Relaxed surfaces of Cu3Si3Sn2P6 (I-43m)

Miller indices refer to the conventional cell with roughly a = 10.0 Å. A slab's termination, or an adsorbate's site, needn't be the most stable one. Unless it was free, the lattice is the bulk crystal's, which may come from another functional.

A (110) slab (12 Cu, 24 P, 12 Si and 8 Sn atoms), relaxed in PBEsol with the first 23 atoms held:
56
Lattice="8.5944 0 0 -2.8648 8.1029 0 0 0 26.9968" pbc="T T F"
Si 7.162 1.013 11.085
Si -1.432 7.09 11.085
P 0.821 1.161 11.164
P 6.277 3.09 11.174
P 0.821 6.948 11.174
Cu 3.941 3.291 11.522
Cu 1.789 4.812 11.522
Sn 4.007 0.82 12.84
Cu 1.789 2.53 12.84
Sn -0.562 4.051 12.84
Cu 3.941 5.573 12.84
P 6.277 5.975 12.84
P 3.541 7.909 12.84
Cu 3.941 3.291 14.157
Cu 1.789 4.812 14.157
P 0.821 1.161 14.515
P 6.277 3.09 14.505
P 0.821 6.948 14.505
Si 7.162 1.013 14.594
Si -1.432 7.09 14.594
Sn 4.007 5.667 15.638
P 3.541 2.122 16.181
P 0.821 4.046 16.181
P 6.657 3.32 7.18
P 3.571 5.05 7.208
P 0.911 7.383 7.18
Si 4.498 3.105 7.704
Si 1.428 5.276 7.704
Cu 7.306 1.334 7.834
Cu -1.178 7.332 7.834
Sn 1.214 1.716 8.624
Si 7.14 4.01 9.263
P 6.333 6.1 9.258
P 3.64 8.004 9.258
Si 1.4 8.068 9.263
P 3.634 2.123 9.524
P 0.79 4.134 9.524
Sn 3.894 5.507 9.874
Si 4.269 0.009 16.349
Si -1.415 4.028 16.349
P 6.413 6.142 16.473
P 3.653 8.094 16.473
Sn 1.171 1.656 17.069
P 3.587 5.073 18.129
Si 4.307 2.929 18.195
P 6.566 2.987 18.245
Si 1.326 5.037 18.195
P 0.627 7.186 18.245
Cu 7.556 0.896 18.333
Cu -1.674 7.422 18.333
Cu 4.724 6.681 19.182
Cu 1.623 2.296 19.661
Sn 5.379 0.037 19.811
Sn -1.758 5.084 19.811
P 3.793 2.095 20.161
P 0.711 4.275 20.161

A (100) slab (18 Cu, 36 P, 18 Si and 12 Sn atoms), relaxed in PBEsol:
84
Lattice="9.924 0 0 0 9.924 0 0 0 29.1659" pbc="T T F"
Sn 2.525 1.322 7.609
Sn 7.398 8.602 7.609
Si 4.962 0 7.662
P 3.702 3.653 8.101
P 6.222 6.271 8.101
P 8.361 3.144 8.33
P 1.563 6.78 8.33
Cu 0 0 8.537
P 6.725 1.587 8.486
P 3.199 8.337 8.486
Si 7.404 4.883 9.474
Si 2.52 5.041 9.474
Si 4.997 2.578 9.585
Si 4.927 7.346 9.585
Cu 9.83 2.078 9.782
Cu 0.094 7.846 9.782
Cu 7.884 0.073 9.863
Cu 2.04 9.851 9.863
P 1.217 3.657 10.737
P 8.707 6.267 10.737
P 3.662 1.235 10.833
P 6.262 8.689 10.833
P 6.095 3.89 11.051
P 3.828 6.034 11.051
Cu 0 0 11.506
Sn 7.849 2.056 11.593
Sn 2.075 7.868 11.593
Si 0 4.962 12.087
Si 4.962 0 12.183
Sn 2.981 3.02 12.567
Sn 6.942 6.903 12.567
Cu 4.962 4.962 12.769
P 1.184 1.201 13.147
P 8.74 8.723 13.147
P 6.157 1.422 13.442
P 8.53 3.776 13.401
P 1.394 6.148 13.401
P 3.767 8.502 13.442
Si 2.452 0 14.583
Si 7.472 0 14.583
Si 0 2.466 14.583
Cu 4.962 3.09 14.583
Cu 3.043 4.962 14.583
Cu 6.881 4.962 14.583
Cu 4.962 6.834 14.583
Si 0 7.458 14.583
P 3.767 1.422 15.724
P 6.157 8.502 15.724
P 1.394 3.776 15.764
P 8.53 6.148 15.764
P 8.74 1.201 16.019
P 1.184 8.723 16.019
Cu 4.962 4.962 16.397
Sn 6.942 3.02 16.599
Sn 2.981 6.903 16.599
Si 4.962 0 16.983
Si 0 4.962 17.079
Sn 2.075 2.056 17.573
Sn 7.849 7.868 17.573
Cu 0 0 17.66
P 3.828 3.89 18.115
P 6.095 6.034 18.115
P 6.262 1.235 18.333
P 3.662 8.689 18.333
P 8.707 3.657 18.429
P 1.217 6.267 18.429
Cu 2.04 0.073 19.303
Cu 7.884 9.851 19.303
Cu 0.094 2.078 19.384
Cu 9.83 7.846 19.384
Si 4.927 2.578 19.581
Si 4.997 7.346 19.581
Si 2.52 4.883 19.692
Si 7.404 5.041 19.692
Cu 0 0 20.629
P 3.199 1.587 20.68
P 6.725 8.337 20.68
P 1.563 3.144 20.836
P 8.361 6.78 20.836
P 6.222 3.653 21.065
P 3.702 6.271 21.065
Si 4.962 0 21.504
Sn 7.398 1.322 21.557
Sn 2.525 8.602 21.557

A (110) slab (24 Cu, 48 P, 24 Si and 16 Sn atoms), relaxed in PBEsol with the first 44 atoms held:
112
Lattice="8.5944 0 0 -2.8648 16.2058 0 0 0 28.3146" pbc="T T F"
Cu 4.654 3.291 11.522
Cu 6.806 4.812 11.522
Cu -1.076 11.394 11.522
Cu 1.076 12.915 11.522
P 6.405 0.194 12.84
P 0.547 2.128 12.84
Cu 6.806 2.53 12.84
Sn 2.303 4.051 12.84
Cu 4.654 5.573 12.84
Sn 6.872 7.282 12.84
P 0.676 8.296 12.84
P 3.412 10.231 12.84
Cu 1.076 10.633 12.84
Sn 5.167 12.154 12.84
Cu -1.076 13.676 12.84
Sn 1.142 15.385 12.84
Cu 4.654 3.291 14.157
Cu 6.806 4.812 14.157
Cu -1.076 11.394 14.157
Cu 1.076 12.915 14.157
P 3.686 1.155 14.505
P 0.547 5.013 14.505
P 3.686 6.942 14.515
P 6.551 9.258 14.505
P 3.412 13.116 14.505
P -2.044 15.045 14.515
Si 1.432 1.013 14.594
Si 1.432 7.09 14.594
Si 4.297 9.116 14.594
Si 4.297 15.193 14.594
Sn 6.872 2.436 15.638
Sn 1.142 10.539 15.638
P 3.686 4.057 16.181
P 6.405 5.98 16.181
P -2.044 12.16 16.181
P 0.676 14.083 16.181
Si 4.297 0 16.348
Si 1.432 4.051 16.348
Si -1.432 8.103 16.348
Si 4.297 12.154 16.348
P 6.551 0.006 16.516
P 0.676 1.929 16.516
P 0.821 8.109 16.516
P 3.541 10.032 16.516
P 6.339 2.973 7.164
P 0.864 4.701 7.184
P 0.609 11.076 7.164
P 3.729 12.804 7.184
P 3.331 0.845 7.442
P 6.195 8.948 7.442
Si 7.359 4.804 7.876
Cu 1.468 6.693 7.851
Si 1.63 12.907 7.876
Cu 4.333 14.796 7.851
Si 4.309 2.724 7.97
Si -1.421 10.827 7.97
Sn 4.039 6.488 8.521
Sn -1.691 14.591 8.521
P 0.741 1.853 9.096
P 3.606 9.956 9.096
P 6.48 0.091 9.247
P 0.751 8.194 9.247
Si 4.228 0.048 9.293
Si 1.422 3.988 9.263
Si 7.093 8.151 9.293
Si 4.287 12.091 9.263
P 6.426 5.987 9.52
P 0.696 14.089 9.52
P 3.66 4.095 9.571
P -2.069 12.198 9.571
Sn 6.933 2.555 9.902
Sn 1.203 10.658 9.902
Si 1.404 1.015 11.071
P 0.565 5.019 11.122
P 3.71 6.925 11.108
Si 1.449 7.104 11.09
Si 4.269 9.117 11.071
P 3.429 13.122 11.122
P -2.02 15.028 11.108
Si 4.314 15.207 11.09
P 3.656 1.144 11.192
P 6.521 9.247 11.192
Sn 4.016 6.475 17.081
Sn -1.713 14.578 17.081
Si 4.213 3.039 18.193
P 6.488 2.98 18.17
Si 7.188 5.146 18.195
Si -1.517 11.142 18.193
P 0.759 11.083 18.17
Si 1.459 13.249 18.195
Cu 1.316 0.853 18.339
P 3.566 0.883 18.263
P 0.842 5.039 18.259
Cu 1.622 7.149 18.34
Cu 4.18 8.956 18.339
P 6.43 8.986 18.263
P 3.707 13.142 18.259
Cu 4.487 15.252 18.34
Cu 7.664 1.318 19.261
Cu 1.934 9.42 19.261
Cu 3.519 7.177 19.703
Cu -2.211 15.279 19.703
Sn 5.343 0.131 20.031
Sn 0.964 3.109 20.023
Sn -0.387 8.234 20.031
Sn 3.829 11.212 20.023
Cu 4.862 5.285 20.247
Cu -0.868 13.388 20.247
P 3.55 3.56 20.254
P 6.927 5.943 20.257
P 6.415 11.663 20.254
P 1.197 14.046 20.257

A (211) slab (18 Cu, 36 P, 18 Si and 12 Sn atoms), relaxed in PBEsol with the first 31 atoms held:
84
Lattice="8.5944 0 0 0 14.0346 0 0 0 27.4425" pbc="T T F"
P 6.277 7.017 11.593
P 6.405 3.341 11.792
P 6.405 10.694 11.792
Cu 4.654 0 12.2
P 0.821 5.352 12.566
P 0.821 8.683 12.566
Si 7.162 5.263 12.708
Si 7.162 8.772 12.708
P 0.547 1.665 12.76
P 0.547 12.369 12.76
Cu 6.806 1.318 12.96
Cu 6.806 12.717 12.96
P 3.541 7.017 13.528
Sn 2.303 0 13.721
P 3.686 3.341 13.715
Si 1.432 3.509 13.721
Si 1.432 10.526 13.721
P 3.686 10.694 13.715
Cu 4.654 1.318 14.482
Sn 1.142 7.017 14.542
Cu 4.654 12.717 14.482
Si 4.297 5.263 14.734
Si 4.297 8.772 14.734
P 6.551 5.342 14.882
P 6.551 8.693 14.882
Cu 6.806 0 15.243
Sn 6.872 2.798 15.337
Sn 6.872 11.236 15.337
P 0.547 0 15.644
P 0.676 3.676 15.844
P 0.676 10.358 15.844
P 3.831 0 7.189
Sn 1.572 2.626 7.395
Sn 1.572 11.409 7.395
P 3.831 3.776 7.661
P 3.831 10.258 7.661
Cu 1.698 0 7.758
P 6.479 5.299 8.429
P 6.479 8.735 8.429
Si 4.381 1.786 8.516
Si 4.381 12.248 8.516
P 6.626 1.704 8.571
P 6.626 12.331 8.571
Cu 4.287 5.564 9.105
Cu 4.287 8.47 9.105
Si 7.158 3.586 9.649
P 0.835 3.736 9.628
Sn 8.006 7.017 9.59
P 0.835 10.298 9.628
Si 7.158 10.449 9.649
P 0.601 0 9.66
Sn 6.762 0 10.466
Cu 1.806 5.7 10.482
Cu 1.806 8.335 10.482
P 3.694 1.622 10.739
Si 1.456 1.814 10.687
Si 1.456 12.221 10.687
P 3.694 12.412 10.739
Sn 3.991 4.152 11.249
Cu 3.965 7.017 11.221
Sn 3.991 9.882 11.249
Cu 7.625 7.017 15.947
P 3.708 1.673 16.602
P 3.708 12.362 16.602
Si 1.464 1.77 16.784
Cu 1.149 5.703 16.766
Cu 1.149 8.332 16.766
Si 1.464 12.264 16.784
P 3.437 5.316 16.858
P 3.437 8.718 16.858
P 6.431 0 17.585
Cu 7.213 5.639 17.783
Cu 7.213 8.395 17.783
P 6.281 3.611 17.899
P 6.281 10.424 17.899
Si 3.998 3.415 18.03
Si 3.998 10.619 18.03
Sn 4.95 7.017 18.141
Si 7.476 1.821 18.345
Si 7.476 12.214 18.345
Sn 3.949 0 18.613
P 0.964 2.176 18.966
P 0.964 11.859 18.966
Cu 1.253 0 19.146

A (111) slab (24 Cu, 48 P, 24 Si and 16 Sn atoms), relaxed in PBEsol with the first 56 atoms held:
112
Lattice="14.0346 0 0 7.0173 12.1543 0 0 0 24.6298" pbc="T T F"
P 5.352 3.09 10.005
P 8.683 3.09 10.005
P 7.017 5.975 10.005
P 10.694 6.174 10.133
P 17.376 6.174 10.133
P 14.035 11.961 10.133
P 12.369 2.896 10.279
P 15.7 2.896 10.279
P 8.693 9.264 10.279
P 19.376 9.264 10.279
P 10.358 12.148 10.279
P 17.711 12.148 10.279
Cu 12.717 7.342 10.534
Cu 15.352 7.342 10.534
Cu 14.035 9.625 10.534
Sn 14.035 4.872 10.6
Sn 11.236 9.718 10.6
Sn 16.833 9.718 10.6
Si 5.263 1.013 10.89
Si 8.772 1.013 10.89
Si 3.509 4.051 10.89
Si 10.526 4.051 10.89
Si 5.263 7.09 10.89
Si 8.772 7.09 10.89
Cu 1.318 0.761 11.246
Cu 12.717 0.761 11.246
Cu 7.017 10.633 11.246
Sn 7.017 4.051 11.76
P 12.369 7.141 12.87
P 15.7 7.141 12.87
P 14.035 10.026 12.87
P 14.035 3.858 12.998
P 10.358 10.225 12.998
P 17.711 10.225 12.998
P 5.342 1.161 13.143
P 8.693 1.161 13.143
P 3.676 4.046 13.143
P 10.358 4.046 13.143
P 5.352 6.948 13.143
P 8.683 6.948 13.143
Cu 14.035 1.522 13.398
Cu 8.335 11.394 13.398
Cu 19.734 11.394 13.398
Sn 2.798 1.615 13.465
Sn 11.236 1.615 13.465
Sn 7.017 8.923 13.465
Si 12.28 5.064 13.755
Si 15.789 5.064 13.755
Si 10.526 8.103 13.755
Si 17.543 8.103 13.755
Si 12.28 11.141 13.755
Si 15.789 11.141 13.755
Cu 7.017 2.53 14.111
Cu 5.7 4.812 14.111
Cu 8.335 4.812 14.111
Sn 14.035 8.103 14.625
P 14.035 1.939 7.162
P 3.689 2.13 7.173
P 10.345 2.13 7.173
P 7.017 7.894 7.173
P 8.697 11.185 7.162
P 19.372 11.185 7.162
P 12.384 5.186 7.525
P 15.685 5.186 7.525
P 10.683 8.132 7.525
P 17.386 8.132 7.525
P 12.334 10.991 7.525
P 15.735 10.991 7.525
Sn 7.017 0.79 7.655
Sn 4.193 5.682 7.655
Sn 9.842 5.682 7.655
Cu 5.627 3.249 7.787
Cu 8.407 3.249 7.787
Cu 7.017 5.656 7.787
Si 3.511 0.03 7.999
Si 10.524 0.03 7.999
Si 1.782 3.025 7.999
Si 12.253 3.025 7.999
Si 5.288 9.099 7.999
Si 8.747 9.099 7.999
Cu 14.035 6.513 8.483
Cu 12.657 8.898 8.483
Cu 15.412 8.898 8.483
Sn 0 0 8.826
P 14.035 1.959 15.66
P 8.714 11.175 15.66
P 19.355 11.175 15.66
P 3.601 2.079 16.024
P 10.434 2.079 16.024
Cu 5.595 3.23 15.961
Cu 8.44 3.23 15.961
P 12.123 5.121 16.03
P 15.946 5.121 16.03
Cu 7.017 5.694 15.961
P 10.496 7.938 16.03
P 17.573 7.938 16.03
P 7.017 7.997 16.024
P 12.408 11.25 16.03
P 15.661 11.25 16.03
Cu 14.035 6.161 16.342
Cu 12.353 9.074 16.342
Cu 15.716 9.074 16.342
Sn 7.017 1.051 16.66
Si 12.366 2.999 16.717
Si 15.703 2.999 16.717
Sn 4.419 5.552 16.66
Sn 9.616 5.552 16.66
Si 8.78 9.21 16.717
Si 19.289 9.21 16.717
Si 10.449 12.1 16.717
Si 17.621 12.1 16.717
Sn 0 0 17.486

A (100) slab (36 Cu, 72 P, 36 Si and 24 Sn atoms), relaxed in PBEsol with the first 74 atoms held:
168
Lattice="14.0346 0 0 0 14.0346 0 0 0 28.7242" pbc="T T F"
P 3.676 1.665 11.423
P 10.358 1.665 11.423
P 3.341 5.352 11.423
P 10.694 5.352 11.423
P 3.341 8.683 11.423
P 10.694 8.683 11.423
P 3.676 12.369 11.423
P 10.358 12.369 11.423
P 0 1.676 11.66
P 7.017 5.342 11.66
P 7.017 8.693 11.66
P 0 12.359 11.66
Cu 7.017 0 12.102
Cu 0 7.017 12.102
Sn 7.017 2.798 12.217
Sn 0 4.219 12.217
Sn 0 9.815 12.217
Sn 7.017 11.236 12.217
Si 3.509 3.509 12.719
Si 10.526 3.509 12.719
Si 3.509 10.526 12.719
Si 10.526 10.526 12.719
Sn 2.798 0 13.222
Sn 11.236 0 13.222
Sn 4.219 7.017 13.222
Sn 9.815 7.017 13.222
Cu 0 0 13.337
Cu 7.017 7.017 13.337
P 5.342 0 13.778
P 8.693 0 13.778
P 1.676 7.017 13.778
P 12.359 7.017 13.778
P 1.665 3.341 14.016
P 12.369 3.341 14.016
P 5.352 3.676 14.016
P 8.683 3.676 14.016
P 5.352 10.358 14.016
P 8.683 10.358 14.016
P 1.665 10.694 14.016
P 12.369 10.694 14.016
Cu 1.318 1.318 15.2
Cu 12.717 1.318 15.2
Si 5.263 1.754 15.2
Si 8.772 1.754 15.2
Si 1.754 5.263 15.2
Si 12.28 5.263 15.2
Cu 5.7 5.7 15.2
Cu 8.335 5.7 15.2
Cu 5.7 8.335 15.2
Cu 8.335 8.335 15.2
Si 1.754 8.772 15.2
Si 12.28 8.772 15.2
Si 5.263 12.28 15.2
Si 8.772 12.28 15.2
Cu 1.318 12.717 15.2
Cu 12.717 12.717 15.2
P 3.341 1.665 16.385
P 10.694 1.665 16.385
P 3.676 5.352 16.385
P 10.358 5.352 16.385
P 3.676 8.683 16.385
P 10.358 8.683 16.385
P 3.341 12.369 16.385
P 10.694 12.369 16.385
P 7.017 1.676 16.622
P 0 5.342 16.622
P 0 8.693 16.622
P 7.017 12.359 16.622
Cu 0 0 17.064
Cu 7.017 7.017 17.064
Sn 0 2.798 17.179
Sn 7.017 4.219 17.179
Sn 7.017 9.815 17.179
Sn 0 11.236 17.179
Sn 13.852 2.576 7.21
Sn 6.98 4.476 7.286
Sn 7.072 9.694 7.29
Sn 0.028 11.397 7.331
Si 10.317 3.266 7.542
Si 3.623 10.609 7.539
Si 10.648 10.315 7.567
Sn 2.525 7.044 7.848
Cu 7.041 7.087 7.927
Cu 14.011 14.016 7.941
Sn 9.496 0.654 8.001
Sn 11.528 7.677 7.958
Sn 4.532 13.235 7.962
Si 3.244 4.488 8.308
P 9.058 7.021 8.8
P 5.033 7.082 8.815
P 2.015 13.99 8.781
P 11.985 14.02 8.802
P 5.169 3.415 8.887
P 12.173 3.653 8.892
Cu 13.974 7.031 8.921
P 1.79 10.342 8.936
P 8.813 10.708 8.935
Cu 7.005 14.018 8.865
P 8.553 3.366 9.027
P 1.389 3.558 9.032
P 12.415 10.365 9.034
P 5.402 10.678 9.009
Si 1.773 1.702 10.216
Si 12.247 1.798 10.177
Si 5.249 5.275 10.203
Si 8.792 5.255 10.215
Cu 1.42 5.6 10.201
Cu 1.421 8.4 10.243
Si 5.249 8.818 10.244
Si 8.797 8.83 10.183
Si 1.775 12.211 10.187
Si 12.26 12.261 10.219
Cu 5.63 1.419 10.296
Cu 12.63 5.558 10.274
Cu 8.403 12.621 10.29
Cu 8.31 1.443 10.356
Cu 12.695 8.474 10.368
Cu 5.701 12.593 10.357
Si 3.509 3.509 17.737
Si 10.526 3.509 17.736
Si 3.509 10.526 17.736
Si 10.526 10.526 17.736
Sn 4.191 -0.001 18.13
Sn 9.842 0 18.129
Sn 2.826 7.017 18.129
Sn 11.209 7.017 18.129
Cu 7.015 0 18.214
Cu 0 7.018 18.215
P 1.666 0.001 18.587
P 12.368 0 18.586
P 5.352 7.018 18.588
P 8.683 7.017 18.587
P 5.344 3.44 19.081
P 8.691 3.44 19.081
P 1.673 3.578 19.081
P 12.361 3.578 19.081
P 1.674 10.457 19.081
P 12.361 10.456 19.081
P 5.344 10.595 19.082
P 8.691 10.595 19.081
Cu 5.644 1.29 19.915
Cu 8.389 1.29 19.914
Cu 1.373 5.727 19.915
Cu 12.661 5.727 19.915
Cu 1.374 8.308 19.915
Cu 12.66 8.307 19.915
Cu 5.644 12.744 19.915
Cu 8.39 12.745 19.914
Si 1.807 1.556 20.186
Si 12.227 1.555 20.185
Si 5.21 5.462 20.186
Si 8.824 5.462 20.186
Si 5.209 8.573 20.186
Si 8.825 8.572 20.185
Si 1.807 12.479 20.185
Si 12.227 12.479 20.185
P 3.76 1.085 21.306
P 10.273 1.085 21.305
P 3.256 5.933 21.305
P 10.778 5.932 21.305
P 3.257 8.102 21.308
P 10.777 8.102 21.307
P 3.76 12.95 21.305
P 10.274 12.95 21.305
P -0.001 1.136 21.597
P 7.017 5.882 21.598
P 7.017 8.153 21.597
P -0.001 12.899 21.597

A (110) slab (24 Cu, 48 P, 24 Si and 16 Sn atoms), relaxed in PBEsol:
112
Lattice="9.924 0 0 0 14.0346 0 0 0 28.3146" pbc="T T F"
P 3.669 1.738 6.94
P 3.669 12.297 6.94
Sn 3.277 4.229 7.361
Sn 3.277 9.806 7.361
Cu 2.372 0 7.603
P 6.496 3.582 8.449
P 6.496 10.452 8.449
Si 4.991 1.895 8.682
P 1.152 3.482 8.708
P 1.062 7.017 8.7
P 1.152 10.552 8.708
Si 4.991 12.14 8.682
P 6.192 0 8.842
Si 9.618 5.232 8.82
Si 9.618 8.803 8.82
Cu 0.457 1.352 8.917
Cu 0.457 12.682 8.917
Cu 8.387 0 8.986
Cu 5.089 5.215 9.01
Cu 5.089 8.82 9.01
Sn 6.887 7.017 9.914
Sn 2.308 0 10.146
P 8.652 1.716 10.507
Si 7.331 3.558 10.524
Si 7.331 10.477 10.524
P 8.652 12.319 10.507
Si 2.388 3.489 10.605
P 3.583 5.382 10.613
P 3.583 8.652 10.613
Si 2.388 10.546 10.605
P 3.925 1.838 10.765
P 8.662 5.329 10.849
P 8.662 8.706 10.849
P 3.925 12.197 10.765
Sn 1.673 7.017 11.216
Sn 6.799 0 11.379
Si 9.865 1.737 12.396
P 6.084 3.383 12.436
Si 4.876 5.288 12.445
Si 4.876 8.747 12.445
P 6.084 10.652 12.436
Si 9.865 12.297 12.396
P 1.381 0 12.537
P 1.119 3.641 12.473
P 6.314 7.017 12.459
P 1.119 10.393 12.473
Cu 4.894 1.384 12.849
Cu 9.856 5.663 12.849
Cu 9.856 8.372 12.849
Cu 4.894 12.651 12.849
Cu 6.758 0 14.147
P 8.43 1.667 14.124
Sn 7.88 4.219 14.126
Cu 7.995 7.017 14.142
Sn 7.88 9.815 14.126
P 8.43 12.368 14.124
Cu 3.033 0 14.173
Sn 2.918 2.798 14.189
P 3.468 5.351 14.191
Cu 1.796 7.017 14.168
P 3.468 8.684 14.191
Sn 2.918 11.237 14.189
Cu 4.894 1.355 15.466
Cu 9.856 5.634 15.466
Cu 9.856 8.401 15.466
Cu 4.894 12.68 15.466
P 6.081 3.376 15.841
P 6.343 7.017 15.777
P 6.081 10.658 15.841
P 1.352 0 15.856
Si 9.838 1.729 15.869
P 1.122 3.635 15.879
Si 4.903 5.28 15.918
Si 4.903 8.755 15.918
P 1.122 10.4 15.879
Si 9.838 12.305 15.869
Sn 1.837 7.017 16.936
Sn 6.635 0 17.099
P 3.7 1.688 17.465
P 8.887 5.179 17.549
P 8.887 8.855 17.549
P 3.7 12.346 17.465
P 8.545 1.635 17.702
Si 7.35 3.529 17.71
Si 7.35 10.506 17.71
P 8.545 12.4 17.702
Si 2.369 3.46 17.791
P 3.69 5.301 17.808
P 3.69 8.733 17.808
Si 2.369 10.575 17.791
Sn 7.27 7.017 18.168
Sn 1.925 0 18.401
Cu 0.127 1.802 19.304
Cu 3.425 7.017 19.328
Cu 0.127 12.232 19.304
Cu 5.419 5.665 19.398
Cu 5.419 8.37 19.398
Si 4.656 1.786 19.495
P 1.23 7.017 19.473
Si 4.656 12.249 19.495
P 6.024 0 19.614
P 6.114 3.535 19.607
Si 0.029 5.123 19.633
Si 0.029 8.912 19.633
P 6.114 10.5 19.607
P 1.534 3.435 19.866
P 1.534 10.6 19.866
Cu 7.334 7.017 20.711
Sn 8.239 2.789 20.953
Sn 8.239 11.246 20.953
P 8.631 5.28 21.375
P 8.631 8.755 21.375
